Relaxed structures from a DFT study of Cd on Sn's site in free-standing monolayer 1T-SnSe2

They can include metastable forms and reference structures, such as a clean host or a free molecule. Learned potentials proposed many of the starting structures, and made any amorphous part.

A slab (CdSe72Sn35, charge +2), relaxed in r2SCAN+rVV10:
108
Lattice="22.8928 0 0 -11.4464 19.8258 0 0 0 19" pbc="T T F"
Se 2.21 1.206 7.695
Se 20.682 1.205 7.696
Se 4.015 4.546 7.8
Se 18.877 4.545 7.801
Se 11.445 17.334 7.811
Se -0.001 4.309 7.872
Se 5.836 1.111 7.989
Se 17.056 1.11 7.99
Se 7.708 4.423 8.048
Se 15.184 4.423 8.049
Se -1.923 7.728 7.974
Se 1.921 7.729 7.975
Se 5.774 7.76 8.036
Se 17.118 7.759 8.036
Se 9.501 14.223 7.992
Se 13.39 14.223 7.991
Se -7.619 17.601 7.975
Se 7.617 17.601 7.976
Se 9.57 1.103 8.128
Se 13.322 1.103 8.129
Se 11.446 4.406 8.122
Se 9.557 7.709 8.094
Se 13.334 7.709 8.094
Se -3.824 11.02 8.081
Se -0.001 11.029 8.07
Se 3.823 11.02 8.082
Se 7.631 10.996 8.079
Se 11.446 10.968 8.066
Se 15.26 10.996 8.079
Se -5.713 14.303 8.075
Se -1.904 14.325 8.114
Se 1.904 14.325 8.115
Se 5.712 14.303 8.077
Se -3.799 17.624 8.097
Se 0 17.63 8.144
Se 3.797 17.624 8.099
Cd 0 0.034 8.28
Sn 2.159 3.418 9.151
Sn 20.733 3.418 9.152
Sn 3.875 0.012 9.439
Sn 19.017 0.012 9.44
Sn 5.802 3.319 9.545
Sn 17.09 3.319 9.546
Sn -0.001 6.633 9.501
Sn 3.856 6.666 9.539
Sn 19.036 6.666 9.539
Sn 9.556 16.442 9.471
Sn 13.336 16.442 9.47
Sn 7.651 6.621 9.648
Sn 15.241 6.621 9.648
Sn -1.906 9.925 9.629
Sn 1.905 9.926 9.629
Sn 7.628 13.193 9.639
Sn 11.446 13.168 9.594
Sn 15.263 13.193 9.638
Sn -5.714 16.506 9.63
Sn 5.713 16.506 9.632
Sn 7.66 -0.002 9.669
Sn 15.232 -0.002 9.67
Sn 9.558 3.308 9.701
Sn 13.333 3.308 9.702
Sn 11.446 6.611 9.699
Sn 5.734 9.926 9.663
Sn 9.537 9.904 9.674
Sn 13.354 9.904 9.674
Sn 17.158 9.926 9.662
Sn -3.811 13.217 9.678
Sn -0.001 13.22 9.69
Sn 3.809 13.217 9.679
Sn -1.905 16.514 9.708
Sn 1.903 16.514 9.71
Sn -0.001 19.823 9.732
Se -0.001 0.142 11.046
Se 3.671 2.213 10.988
Se 19.221 2.213 10.989
Se -1.878 5.369 10.975
Se 1.876 5.369 10.975
Se 5.674 5.476 11.146
Se 17.217 5.476 11.147
Se 11.446 15.408 11.101
Se 7.574 2.21 11.233
Se 15.318 2.211 11.234
Se -0.001 8.748 11.168
Se -3.792 8.773 11.199
Se 3.79 8.772 11.2
Se 7.615 8.799 11.249
Se 15.276 8.799 11.248
Se -5.731 12.125 11.248
Se -1.908 12.093 11.25
Se 5.729 12.124 11.25
Se 9.545 12.126 11.222
Se 13.347 12.126 11.222
Se -7.68 15.479 11.169
Se 7.679 15.479 11.17
Se -5.821 18.75 11.171
Se 5.82 18.75 11.173
Se 11.446 2.205 11.305
Se 9.518 5.509 11.267
Se 13.373 5.509 11.267
Se 11.446 8.817 11.264
Se 1.906 12.092 11.251
Se -3.842 15.427 11.258
Se -0.001 15.412 11.288
Se 3.841 15.427 11.26
Se -9.501 18.623 11.263
Se 9.499 18.623 11.264
Se -1.936 18.722 11.293
Se 1.934 18.722 11.294

A slab (CdSe72Sn35), relaxed in r2SCAN+rVV10:
108
Lattice="22.8928 0 0 -11.4464 19.8258 0 0 0 19" pbc="T T F"
Se 19.171 3.834 7.631
Se 17.006 0.985 7.838
Se 20.484 1.833 7.767
Se 11.449 4.404 7.837
Se 15.291 4.391 7.802
Se 9.536 7.714 7.843
Se 13.381 7.713 7.804
Se 7.622 11.014 7.834
Se 11.454 11.029 7.807
Se 15.302 10.992 7.822
Se -5.694 14.32 7.84
Se 5.707 14.326 7.812
Se 9.527 14.333 7.792
Se 13.375 14.335 7.821
Se 3.755 17.592 7.849
Se 11.474 17.622 7.821
Se 7.602 17.697 7.772
Se 5.688 1.134 7.937
Se 9.512 1.109 7.867
Se 13.309 1.08 7.854
Se 7.612 4.417 7.907
Se 17.304 7.64 7.921
Se 5.708 7.714 7.927
Se -3.777 10.983 7.926
Se -0.002 10.972 7.942
Se 3.807 11.007 7.896
Se -1.901 14.3 7.883
Se 1.883 14.289 7.871
Se -3.813 17.628 7.859
Se -0.014 17.613 7.866
Se -7.617 17.667 7.856
Se 1.886 1.213 8.03
Se 3.788 4.443 8.03
Se 1.897 7.707 8.013
Se -1.914 7.642 8.078
Se -0.045 4.432 8.191
Sn 9.572 16.604 9.327
Sn 18.956 0.002 9.427
Sn 17.151 3.215 9.354
Sn 9.537 3.311 9.448
Sn 13.346 3.292 9.403
Sn 11.458 6.618 9.394
Sn 15.269 6.6 9.372
Sn 9.554 9.938 9.396
Sn 13.354 9.932 9.38
Sn -7.634 13.241 9.391
Sn 3.829 13.231 9.434
Sn 7.653 13.249 9.376
Sn 11.449 13.266 9.378
Sn -5.746 16.543 9.425
Sn -1.928 16.529 9.441
Sn 1.887 16.5 9.442
Sn 5.722 16.529 9.375
Sn -9.553 16.575 9.418
Sn -0.04 19.824 9.438
Sn 3.779 0.004 9.521
Sn 7.611 0.008 9.454
Sn 5.732 3.311 9.539
Sn 7.649 6.623 9.469
Sn 1.939 9.932 9.53
Sn 5.751 9.935 9.46
Sn -5.734 9.951 9.454
Sn -3.825 13.242 9.457
Sn 0.001 13.225 9.476
Sn 3.731 19.776 9.464
Sn 3.851 6.626 9.58
Sn -1.883 9.952 9.559
Sn 1.955 3.285 9.683
Sn 0.068 6.635 9.677
Sn -3.795 6.795 9.75
Cd -11.277 19.76 9.684
Sn -1.715 3.274 9.959
Se 7.65 15.465 10.917
Se 9.427 18.816 10.888
Se 11.462 2.213 11.007
Se 15.261 2.22 10.99
Se 17.188 5.43 10.95
Se 9.588 5.525 11.011
Se 13.386 5.508 10.962
Se 7.678 8.843 11.018
Se 11.475 8.817 10.964
Se 15.269 8.792 10.97
Se -5.743 12.129 11.012
Se 9.559 12.137 10.958
Se 13.354 12.116 10.957
Se 5.759 12.158 10.995
Se -7.629 15.387 10.974
Se -3.828 15.432 11.018
Se -0.012 15.431 11.032
Se 3.826 15.431 10.996
Se 11.42 15.442 10.969
Se -5.679 18.72 11.032
Se -1.909 18.728 11.023
Se 1.859 18.714 11.034
Se 5.668 18.707 11.009
Se 7.678 2.21 11.058
Se 18.991 2.205 11.078
Se 5.792 5.533 11.109
Se 3.863 8.866 11.099
Se 1.924 12.149 11.056
Se -1.911 12.159 11.077
Se 3.901 2.195 11.176
Se 1.98 5.556 11.226
Se -3.845 8.937 11.195
Se 0.009 8.866 11.166
Se -9.357 18.591 11.157
Se -1.965 5.564 11.262
Se 0.124 2.228 11.369

A slab (CdSe72Sn35), relaxed in r2SCAN+rVV10:
108
Lattice="22.8928 0 0 -11.4464 19.8258 0 0 0 19" pbc="T T F"
Se 20.844 1.199 7.658
Se 11.461 17.461 7.656
Se 7.559 17.583 7.729
Se 18.949 4.531 7.801
Se 13.397 14.154 7.796
Se 17.104 1.114 7.858
Se 2.101 1.213 7.906
Se 15.234 4.422 7.94
Se 7.617 10.99 7.949
Se 11.447 10.983 7.934
Se 5.674 14.277 7.892
Se 9.516 14.257 7.851
Se 3.756 17.603 7.895
Se 5.773 1.1 8.014
Se 9.55 1.101 7.997
Se 13.329 1.103 7.955
Se 0.08 4.315 8.038
Se 3.834 4.448 8.019
Se 7.678 4.433 7.973
Se 11.46 4.414 7.974
Se -1.889 7.699 8.017
Se 1.904 7.684 8.035
Se 5.725 7.717 7.997
Se 9.553 7.716 7.972
Se 13.363 7.715 7.97
Se 17.168 7.745 7.989
Se -3.814 11.015 8.041
Se -0.014 10.997 8.03
Se 3.786 10.983 7.991
Se 15.29 10.997 7.986
Se -5.723 14.34 8.013
Se -1.928 14.315 8.029
Se 1.864 14.294 7.979
Se -3.835 17.634 8.03
Se -0.038 17.615 7.992
Se -7.664 17.736 8.025
Cd 11.383 19.797 9.019
Sn 20.8 3.337 9.162
Sn 13.289 16.355 9.162
Sn 9.521 16.557 9.301
Sn 7.654 19.793 9.307
Sn 5.719 16.518 9.413
Sn 13.365 3.299 9.543
Sn 17.142 3.284 9.463
Sn 5.813 3.356 9.546
Sn -3.826 6.622 9.545
Sn 15.264 6.611 9.546
Sn 9.539 9.926 9.536
Sn 13.356 9.915 9.543
Sn 3.802 13.21 9.531
Sn 7.611 13.22 9.47
Sn 11.415 13.207 9.456
Sn 15.265 13.207 9.538
Sn 1.896 16.513 9.533
Sn 3.809 19.808 9.478
Sn 7.635 0.027 9.603
Sn 11.446 -0.001 9.56
Sn 3.807 0.142 9.627
Sn 2.029 3.219 9.638
Sn 9.581 3.311 9.564
Sn 0.016 6.561 9.606
Sn 3.84 6.596 9.606
Sn 7.657 6.642 9.563
Sn 11.46 6.617 9.555
Sn -5.726 9.915 9.598
Sn -1.902 9.901 9.613
Sn 1.901 9.895 9.602
Sn 5.721 9.912 9.557
Sn -3.823 13.229 9.61
Sn -0.01 13.211 9.598
Sn -1.926 16.525 9.6
Sn -5.755 16.56 9.597
Se 9.518 18.708 10.82
Se 19.17 2.188 10.927
Se 11.476 15.504 10.922
Se -1.911 5.345 11.036
Se 7.651 15.437 10.965
Se -7.775 15.506 11.031
Se 5.751 18.732 10.969
Se 11.494 2.208 11.139
Se 15.305 2.187 11.083
Se 9.57 5.527 11.134
Se 13.373 5.507 11.124
Se 17.181 5.467 11.084
Se 11.454 8.831 11.121
Se 15.252 8.808 11.144
Se 7.658 8.851 11.135
Se 5.727 12.125 11.098
Se 13.324 12.149 11.079
Se 9.545 12.162 11.076
Se 3.839 15.433 11.068
Se 1.919 18.722 11.103
Se 7.713 2.242 11.156
Se 4.059 2.337 11.204
Se 1.906 5.444 11.182
Se 5.798 5.557 11.157
Se -3.816 8.781 11.172
Se -0.006 8.775 11.185
Se 3.82 8.801 11.165
Se -5.754 12.137 11.169
Se -1.917 12.111 11.185
Se 1.913 12.115 11.154
Se -3.851 15.434 11.18
Se 0.001 15.425 11.154
Se -1.913 18.733 11.165
Se -5.775 18.753 11.175
Se 0.54 1.674 11.344
Se -9.701 19.43 11.342

A slab (CdSe72Sn35, net moment 2 μB), relaxed in r2SCAN+rVV10:
108
Lattice="22.8928 0 0 -11.4464 19.8258 0 0 0 19" pbc="T T F"
Se 1.959 1.132 7.907
Se 5.724 1.098 7.919
Se 9.539 1.096 7.918
Se 13.355 1.096 7.92
Se 17.168 1.099 7.924
Se 20.93 1.134 7.911
Se -0.002 4.418 7.921
Se 3.813 4.41 7.922
Se 7.625 4.402 7.915
Se 11.446 4.402 7.911
Se 15.266 4.403 7.918
Se 19.079 4.409 7.925
Se -1.906 7.715 7.933
Se 1.905 7.716 7.932
Se 5.717 7.712 7.918
Se 9.535 7.711 7.909
Se 13.357 7.711 7.91
Se 17.174 7.712 7.92
Se -3.811 11.016 7.932
Se 0 11.017 7.937
Se 3.811 11.017 7.933
Se 7.626 11.017 7.916
Se 11.446 11.02 7.913
Se 15.267 11.016 7.916
Se -5.717 14.318 7.927
Se -1.905 14.318 7.934
Se 1.906 14.318 7.936
Se 5.717 14.318 7.929
Se 9.535 14.32 7.919
Se 13.358 14.32 7.918
Se -7.623 17.619 7.916
Se -3.812 17.619 7.927
Se 0.001 17.619 7.932
Se 3.813 17.62 7.931
Se 7.621 17.619 7.92
Se 11.445 17.561 7.907
Cd -0.003 0.004 9.499
Sn 3.796 0 9.499
Sn 7.628 0 9.499
Sn 11.446 0 9.501
Sn 15.264 0.001 9.504
Sn 19.095 0.001 9.504
Sn -1.899 3.289 9.505
Sn 1.897 3.288 9.497
Sn 5.715 3.3 9.5
Sn 9.536 3.304 9.49
Sn 13.356 3.305 9.492
Sn 17.176 3.301 9.503
Sn -3.815 6.607 9.504
Sn 0 6.601 9.505
Sn 3.814 6.607 9.503
Sn 7.63 6.607 9.489
Sn 11.446 6.609 9.483
Sn 15.262 6.608 9.492
Sn -5.723 9.914 9.5
Sn -1.907 9.912 9.512
Sn 1.906 9.912 9.512
Sn 5.723 9.913 9.499
Sn 9.539 9.914 9.487
Sn 13.353 9.915 9.488
Sn -7.632 13.22 9.497
Sn -3.817 13.22 9.508
Sn 0 13.218 9.515
Sn 3.816 13.219 9.51
Sn 7.633 13.219 9.499
Sn 11.446 13.225 9.496
Sn -9.55 16.537 9.499
Sn -5.731 16.527 9.499
Sn -1.91 16.522 9.508
Sn 1.909 16.522 9.511
Sn 5.73 16.526 9.502
Sn 9.547 16.539 9.5
Se 3.825 2.208 11.08
Se 7.635 2.206 11.07
Se 11.445 2.207 11.069
Se 15.257 2.208 11.074
Se 19.067 2.209 11.086
Se 0.002 2.265 11.093
Se -1.912 5.507 11.083
Se 1.912 5.505 11.082
Se 5.73 5.508 11.071
Se 9.541 5.509 11.063
Se 13.35 5.51 11.065
Se 17.162 5.51 11.074
Se -3.82 8.811 11.084
Se 0 8.807 11.087
Se 3.82 8.811 11.083
Se 7.635 8.81 11.066
Se 11.446 8.809 11.062
Se 15.258 8.811 11.068
Se -5.728 12.115 11.08
Se -1.911 12.116 11.089
Se 1.91 12.116 11.09
Se 5.728 12.114 11.081
Se 9.541 12.11 11.069
Se 13.353 12.111 11.068
Se -7.634 15.418 11.076
Se -3.821 15.423 11.082
Se -0.001 15.424 11.088
Se 3.821 15.423 11.085
Se 7.634 15.417 11.08
Se 11.447 15.408 11.08
Se -9.489 18.696 11.088
Se -5.722 18.727 11.078
Se -1.909 18.729 11.081
Se 1.907 18.729 11.083
Se 5.722 18.727 11.082
Se 9.488 18.694 11.093

A slab (CdSe72Sn35), relaxed in r2SCAN+rVV10:
108
Lattice="22.8928 0 0 -11.4464 19.8258 0 0 0 19" pbc="T T F"
Se 3.993 4.53 7.492
Se 18.946 4.486 7.548
Se 5.771 1.104 7.635
Se 2.013 1.153 7.577
Se -0.014 4.314 7.642
Se -7.607 17.583 7.623
Se -3.794 17.591 7.648
Se 9.552 1.108 7.669
Se 13.321 1.11 7.677
Se 17.115 1.076 7.676
Se 20.911 1.095 7.733
Se 7.681 4.432 7.664
Se 11.44 4.431 7.697
Se 15.213 4.417 7.682
Se -1.914 7.686 7.664
Se 1.923 7.705 7.66
Se 13.338 7.738 7.717
Se 17.137 7.74 7.678
Se 5.766 7.774 7.688
Se 9.552 7.752 7.722
Se -3.808 10.987 7.7
Se 0.011 10.988 7.702
Se 3.83 11.015 7.735
Se 15.256 11.022 7.723
Se -5.706 14.287 7.685
Se -1.891 14.284 7.689
Se 1.916 14.292 7.716
Se 0.002 17.601 7.675
Se 3.8 17.593 7.696
Se 11.446 11.046 7.763
Se 7.647 11.053 7.763
Se 5.735 14.317 7.765
Se 9.539 14.331 7.792
Se 13.352 14.317 7.752
Se 7.626 17.61 7.763
Se 11.43 17.592 7.771
Sn 2.165 3.381 8.891
Sn 20.739 3.328 9.008
Cd 0.186 0.041 9.158
Sn 5.794 3.291 9.204
Sn 0.004 6.571 9.201
Sn 3.863 6.647 9.212
Sn 19.038 6.613 9.221
Sn -5.718 16.516 9.232
Sn -1.906 16.505 9.247
Sn -7.596 19.787 9.193
Sn -3.787 19.802 9.222
Sn 18.996 0.018 9.27
Sn 9.547 3.307 9.266
Sn 13.315 3.307 9.274
Sn 17.071 3.29 9.25
Sn 7.655 6.63 9.268
Sn 11.443 6.628 9.297
Sn 15.239 6.625 9.271
Sn -1.901 9.892 9.268
Sn 1.91 9.902 9.28
Sn 5.744 9.94 9.316
Sn 9.548 9.944 9.334
Sn 13.355 9.935 9.319
Sn 17.167 9.914 9.282
Sn -7.616 13.221 9.295
Sn -3.809 13.206 9.268
Sn 0.004 13.203 9.283
Sn 3.816 13.221 9.32
Sn 1.898 16.512 9.276
Sn 5.707 16.537 9.32
Sn 9.596 16.534 9.337
Sn -9.517 16.554 9.299
Sn -0.014 19.809 9.251
Sn 3.756 19.813 9.253
Sn 7.644 13.247 9.361
Sn 11.467 13.247 9.364
Se 3.778 2.248 10.712
Se -1.875 5.352 10.73
Se 1.913 5.373 10.692
Se 7.628 2.202 10.821
Se 11.42 2.198 10.845
Se 15.192 2.204 10.847
Se 19.02 2.303 10.799
Se 5.72 5.492 10.788
Se 17.155 5.516 10.812
Se 0.005 8.737 10.827
Se -3.79 8.752 10.839
Se -7.584 15.397 10.845
Se -3.806 15.416 10.826
Se -0.009 15.408 10.847
Se -5.661 18.749 10.788
Se -1.898 18.715 10.822
Se 1.865 18.728 10.842
Se 9.532 5.509 10.855
Se 13.346 5.512 10.856
Se 3.805 8.774 10.854
Se 7.63 8.805 10.885
Se 11.45 8.815 10.893
Se 15.27 8.807 10.869
Se -5.69 12.085 10.863
Se -1.9 12.085 10.85
Se 1.899 12.086 10.872
Se 5.72 12.121 10.915
Se 9.546 12.13 10.932
Se 13.377 12.116 10.908
Se 3.796 15.421 10.885
Se 11.488 15.439 10.94
Se 7.617 15.476 10.928
Se -9.293 18.669 10.855
Se 5.598 18.749 10.864
Se 9.121 18.719 11.181
Se 22.027 0.663 11.508

A slab (CdSe72Sn35), relaxed in r2SCAN+rVV10:
108
Lattice="22.8928 0 0 -11.4464 19.8258 0 0 0 19" pbc="T T F"
Se 2.047 1.176 7.658
Se 11.433 17.424 7.666
Se -7.561 17.556 7.742
Se 3.94 4.509 7.799
Se 9.496 14.125 7.82
Se 5.789 1.089 7.856
Se 20.784 1.195 7.91
Se 7.662 4.403 7.939
Se 13.378 14.233 7.879
Se -5.676 14.253 7.916
Se -3.756 17.576 7.904
Se 9.568 1.08 7.956
Se 13.347 1.079 8.007
Se 17.122 1.076 8.031
Se -0.082 4.3 8.037
Se 11.437 4.396 7.983
Se 15.217 4.414 7.989
Se 19.056 4.431 8.033
Se -1.908 7.667 8.05
Se 1.888 7.68 8.024
Se 5.726 7.726 7.995
Se 9.533 7.697 7.984
Se 13.343 7.699 7.995
Se 17.166 7.7 8.02
Se -3.79 10.963 8.015
Se 0.012 10.977 8.046
Se 7.604 10.976 8.005
Se 11.449 10.961 7.962
Se 15.275 10.97 7.98
Se -1.865 14.27 7.996
Se 1.929 14.293 8.045
Se 5.725 14.318 8.034
Se 0.041 17.591 8.002
Se 3.839 17.61 8.047
Se 7.666 17.714 8.047
Se 3.815 10.995 8.055
Cd -11.389 19.767 9.008
Sn 2.088 3.313 9.164
Sn 9.603 16.329 9.178
Sn -9.522 16.538 9.323
Sn -7.654 19.772 9.31
Sn -5.719 16.498 9.43
Sn 5.75 3.261 9.457
Sn 9.528 3.276 9.544
Sn 3.825 6.598 9.546
Sn -7.611 13.199 9.501
Sn 11.479 13.186 9.485
Sn -1.896 16.492 9.545
Sn -3.808 19.786 9.477
Sn 15.26 0.006 9.618
Sn 19.091 0.124 9.645
Sn 20.869 3.199 9.641
Sn 13.313 3.289 9.575
Sn 17.081 3.335 9.562
Sn -0.017 6.54 9.612
Sn 7.629 6.588 9.55
Sn 11.434 6.595 9.57
Sn 15.237 6.621 9.585
Sn 19.053 6.574 9.624
Sn -1.901 9.873 9.621
Sn 1.902 9.879 9.625
Sn 5.725 9.89 9.612
Sn 9.537 9.893 9.564
Sn 13.354 9.906 9.568
Sn 17.172 9.891 9.586
Sn -3.803 13.19 9.555
Sn 0.01 13.19 9.615
Sn 3.823 13.207 9.628
Sn 7.626 13.183 9.563
Sn 1.927 16.504 9.614
Sn 5.756 16.539 9.62
Sn 0.002 19.803 9.566
Se -9.516 18.697 10.83
Se 3.728 2.169 10.925
Se 11.413 15.489 10.944
Se 1.91 5.318 11.038
Se -7.651 15.422 10.987
Se -5.748 18.716 10.974
Se 7.587 2.167 11.081
Se 11.397 2.186 11.145
Se 5.711 5.442 11.084
Se 9.517 5.481 11.13
Se 11.436 8.805 11.143
Se -5.725 12.105 11.127
Se 9.567 12.125 11.104
Se 13.345 12.141 11.107
Se -3.837 15.416 11.085
Se 7.775 15.482 11.051
Se -1.918 18.704 11.108
Se 15.179 2.221 11.171
Se 18.841 2.321 11.216
Se -1.902 5.421 11.192
Se 13.321 5.502 11.15
Se 17.095 5.534 11.176
Se -3.818 8.778 11.188
Se 0.009 8.751 11.197
Se 3.814 8.753 11.181
Se 7.639 8.781 11.157
Se 15.234 8.827 11.163
Se -1.911 12.093 11.174
Se 1.918 12.089 11.201
Se 5.75 12.111 11.188
Se -0.001 15.406 11.168
Se 3.85 15.413 11.198
Se 1.913 18.714 11.177
Se 5.778 18.735 11.193
Se -0.53 1.669 11.342
Se 9.725 19.417 11.338

A slab (CdSe72Sn35, charge +1, net moment 1 μB), relaxed in r2SCAN+rVV10:
108
Lattice="22.8928 0 0 -11.4464 19.8258 0 0 0 19" pbc="T T F"
Se 20.793 1.215 7.576
Se 18.901 4.564 7.709
Se 11.488 17.493 7.714
Se 7.579 17.576 7.719
Se 17.074 1.127 7.797
Se 13.392 14.181 7.808
Se 5.779 1.098 7.947
Se 9.555 1.104 7.939
Se 13.323 1.11 7.908
Se 2.083 1.162 7.883
Se 3.845 4.436 7.946
Se 7.676 4.435 7.921
Se 11.451 4.426 7.93
Se 15.206 4.44 7.886
Se 9.548 7.728 7.942
Se 13.348 7.732 7.94
Se 17.145 7.767 7.94
Se 7.623 11.002 7.937
Se 11.445 10.999 7.926
Se 1.883 14.291 7.947
Se 5.694 14.279 7.887
Se 9.531 14.275 7.853
Se -0.022 17.612 7.945
Se 3.771 17.607 7.865
Se 0.072 4.278 7.993
Se -1.892 7.697 7.959
Se 1.903 7.666 7.998
Se 5.721 7.717 7.96
Se -3.815 11.012 8
Se -0.005 10.989 7.99
Se 3.795 10.979 7.97
Se 15.279 11.01 7.964
Se -5.721 14.329 7.984
Se -1.917 14.306 7.985
Se -3.821 17.621 7.974
Se -7.643 17.691 7.981
Cd 22.76 0.024 8.912
Sn 20.733 3.38 9.06
Sn 13.328 16.354 9.219
Sn 7.609 19.813 9.24
Sn 9.52 16.548 9.319
Sn 17.107 3.306 9.397
Sn 5.713 16.521 9.399
Sn 3.796 19.817 9.438
Sn 7.665 0.014 9.536
Sn 3.872 0.088 9.55
Sn 2.069 3.225 9.539
Sn 5.825 3.348 9.492
Sn 9.58 3.313 9.514
Sn 13.35 3.308 9.499
Sn 7.657 6.641 9.523
Sn 11.452 6.623 9.524
Sn 15.247 6.624 9.506
Sn 19.044 6.648 9.482
Sn 5.722 9.912 9.539
Sn 9.539 9.928 9.523
Sn 13.352 9.921 9.528
Sn -7.617 13.201 9.528
Sn 3.805 13.209 9.515
Sn 7.615 13.221 9.474
Sn 11.424 13.207 9.463
Sn 1.902 16.513 9.5
Sn 0.006 19.823 9.512
Sn -0.001 6.561 9.556
Sn 3.84 6.596 9.559
Sn -5.73 9.923 9.566
Sn -1.902 9.9 9.568
Sn 1.9 9.892 9.571
Sn -3.808 13.218 9.574
Sn -0.001 13.207 9.56
Sn -5.717 16.538 9.561
Sn -1.905 16.517 9.551
Se 9.508 18.764 10.791
Se 19.166 2.202 10.852
Se 11.475 15.514 10.943
Se 5.762 18.75 10.936
Se 15.301 2.197 11.037
Se -1.94 5.347 10.962
Se 17.175 5.471 11.028
Se 3.841 15.438 11.05
Se -7.734 15.508 11.038
Se 7.652 15.466 10.975
Se 7.698 2.226 11.099
Se 11.482 2.206 11.094
Se 4.029 2.31 11.135
Se 1.88 5.383 11.127
Se 5.781 5.537 11.106
Se 9.556 5.519 11.097
Se 13.365 5.509 11.088
Se -3.816 8.782 11.129
Se -0.007 8.757 11.144
Se 3.809 8.782 11.138
Se 7.648 8.841 11.111
Se 11.448 8.831 11.104
Se 15.252 8.81 11.118
Se -5.739 12.137 11.147
Se -1.904 12.102 11.148
Se 1.914 12.108 11.127
Se 5.727 12.129 11.091
Se 9.544 12.166 11.074
Se 13.333 12.154 11.078
Se -3.825 15.426 11.143
Se 0.011 15.422 11.116
Se -5.724 18.743 11.126
Se -1.896 18.73 11.114
Se 1.926 18.726 11.066
Se 0.576 1.301 11.31
Se -9.484 19.277 11.424

A slab (CdSe72Sn35, charge +1, net moment 1 μB), relaxed in r2SCAN+rVV10:
108
Lattice="22.8928 0 0 -11.4464 19.8258 0 0 0 19" pbc="T T F"
Se 20.497 1.693 7.723
Se 19.258 3.761 7.683
Se 15.298 4.396 7.846
Se 7.619 17.667 7.846
Se 16.987 0.978 7.862
Se 13.298 1.079 7.919
Se 11.446 4.408 7.899
Se 9.536 7.721 7.903
Se 13.377 7.726 7.867
Se 3.811 11.012 7.948
Se 7.631 11.027 7.899
Se 11.457 11.048 7.891
Se 15.286 11.033 7.91
Se 1.885 14.298 7.94
Se 5.716 14.328 7.89
Se 9.551 14.356 7.885
Se 3.757 17.59 7.918
Se 5.672 1.112 8.043
Se 9.501 1.104 7.956
Se 7.611 4.408 7.971
Se 1.896 7.703 8.038
Se 5.71 7.709 7.967
Se 17.292 7.674 7.984
Se -3.786 11 7.999
Se -0.008 10.982 7.988
Se -5.704 14.339 7.962
Se -1.91 14.313 7.971
Se 13.358 14.392 7.954
Se -3.824 17.629 7.981
Se -0.019 17.617 7.954
Se -7.62 17.657 8.022
Se 11.481 17.696 7.986
Se 1.896 1.147 8.117
Se 3.791 4.41 8.06
Se -1.937 7.637 8.11
Se -0.017 4.42 8.172
Sn 18.962 0.004 9.432
Sn 17.135 3.19 9.383
Sn 15.27 6.606 9.424
Sn 9.549 16.577 9.449
Sn 11.409 0.002 9.525
Sn 9.539 3.314 9.521
Sn 13.342 3.296 9.459
Sn 7.649 6.622 9.523
Sn 11.458 6.622 9.456
Sn 5.744 9.932 9.512
Sn 9.553 9.936 9.467
Sn 13.354 9.934 9.46
Sn -5.744 9.971 9.529
Sn 0.003 13.23 9.544
Sn 3.823 13.23 9.502
Sn 7.643 13.243 9.46
Sn -7.63 13.253 9.512
Sn 11.452 13.26 9.488
Sn -1.918 16.532 9.546
Sn 1.885 16.503 9.523
Sn 5.71 16.528 9.453
Sn 3.726 19.779 9.52
Sn 7.623 0.006 9.569
Sn 5.736 3.308 9.611
Sn 3.844 6.624 9.607
Sn 1.934 9.933 9.568
Sn -1.881 9.966 9.611
Sn -3.819 13.246 9.556
Sn -5.726 16.54 9.575
Sn -9.522 16.573 9.618
Sn 1.949 3.295 9.709
Sn 0.053 6.637 9.686
Sn -7.638 19.815 9.681
Sn -3.802 6.84 9.818
Cd -11.294 19.778 9.81
Sn -1.794 3.332 9.852
Se 15.265 2.223 11.042
Se 17.216 5.407 10.974
Se 13.395 5.51 11.017
Se 11.471 8.819 11.037
Se 15.274 8.789 11.041
Se 9.546 12.138 11.043
Se 7.632 15.459 11.021
Se 9.416 18.807 10.977
Se 7.671 2.222 11.146
Se 11.467 2.223 11.081
Se 19.008 2.19 11.077
Se 9.583 5.531 11.075
Se 3.847 8.849 11.141
Se 7.664 8.841 11.075
Se -5.737 12.129 11.112
Se 1.924 12.139 11.115
Se 5.748 12.148 11.067
Se 13.354 12.115 11.058
Se -7.612 15.379 11.136
Se -3.808 15.427 11.139
Se 0.001 15.427 11.12
Se 3.828 15.431 11.074
Se 11.404 15.446 11.093
Se -1.893 18.732 11.129
Se 1.877 18.719 11.112
Se 5.696 18.724 11.061
Se 5.771 5.538 11.155
Se 0.008 8.857 11.196
Se -1.898 12.155 11.152
Se -5.658 18.727 11.179
Se 0.038 2.224 11.317
Se 3.868 2.222 11.252
Se 1.95 5.543 11.251
Se -1.947 5.562 11.278
Se -3.838 8.96 11.268
Se -9.37 18.622 11.309
